Relaxed crystal structures

Ti6BeTe2 (P-62m), relaxed in r2SCAN:
{"group": "P-62m", "cell": {"a": 7.016, "c": 3.643}, "sites": [["Ti", "3f", 0.3881, 0, 0], ["Ti", "3g", 0.7726, 0, 0.5], ["Be", "1a", 0, 0, 0], ["Te", "2d", "1/3", "2/3", 0.5]]}

TiIrGa (P-62m), relaxed in r2SCAN:
{"group": "P-62m", "cell": {"a": 7.227, "c": 2.981}, "sites": [["Ti", "3f", 0.38, 0, 0], ["Ga", "3g", 0.7114, 0, 0.5], ["Ir", "1a", 0, 0, 0], ["Ir", "2d", "1/3", "2/3", 0.5]]}

TiIrAl (P-62m), relaxed in r2SCAN:
{"group": "P-62m", "cell": {"a": 7.25, "c": 2.984}, "sites": [["Ti", "3f", 0.3841, 0, 0], ["Al", "3g", 0.7163, 0, 0.5], ["Ir", "1a", 0, 0, 0], ["Ir", "2d", "1/3", "2/3", 0.5]]}

Ti3OsIr2Ga3 (P-62m), relaxed in r2SCAN:
{"group": "P-62m", "cell": {"a": 7.195, "c": 3.017}, "sites": [["Ti", "3f", 0.3758, 0, 0], ["Ga", "3g", 0.7118, 0, 0.5], ["Os", "1a", 0, 0, 0], ["Ir", "2d", "1/3", "2/3", 0.5]]}

Ti3Os2BeGa3 (P-62m), relaxed in r2SCAN:
{"group": "P-62m", "cell": {"a": 7.052, "c": 3.038}, "sites": [["Ti", "3f", 0.3859, 0, 0], ["Ga", "3g", 0.7315, 0, 0.5], ["Be", "1a", 0, 0, 0], ["Os", "2d", "1/3", "2/3", 0.5]]}

LiTi3Ir2Ga3 (P-62m), relaxed in r2SCAN:
{"group": "P-62m", "cell": {"a": 7.237, "c": 2.938}, "sites": [["Ti", "3f", 0.3863, 0, 0], ["Ga", "3g", 0.7191, 0, 0.5], ["Li", "1a", 0, 0, 0], ["Ir", "2d", "1/3", "2/3", 0.5]]}

Ti3Ir2PdGa3 (P-62m), relaxed in r2SCAN:
{"group": "P-62m", "cell": {"a": 7.222, "c": 3.011}, "sites": [["Ti", "3f", 0.3897, 0, 0], ["Ga", "3g", 0.7163, 0, 0.5], ["Pd", "1a", 0, 0, 0], ["Ir", "2d", "1/3", "2/3", 0.5]]}

Ti3Ir2PtGa3 (P-62m), relaxed in r2SCAN:
{"group": "P-62m", "cell": {"a": 7.192, "c": 3.057}, "sites": [["Ti", "3f", 0.3869, 0, 0], ["Ga", "3g", 0.7155, 0, 0.5], ["Pt", "1a", 0, 0, 0], ["Ir", "2d", "1/3", "2/3", 0.5]]}

TiCoGe (P-62m), relaxed in PBEsol:
{"group": "P-62m", "cell": {"a": 6.084, "c": 3.722}, "sites": [["Ti", "3f", 0.4321, 0, 0], ["Co", "3g", 0.7585, 0, 0.5], ["Ge", "1a", 0, 0, 0], ["Ge", "2d", "1/3", "2/3", 0.5]]}
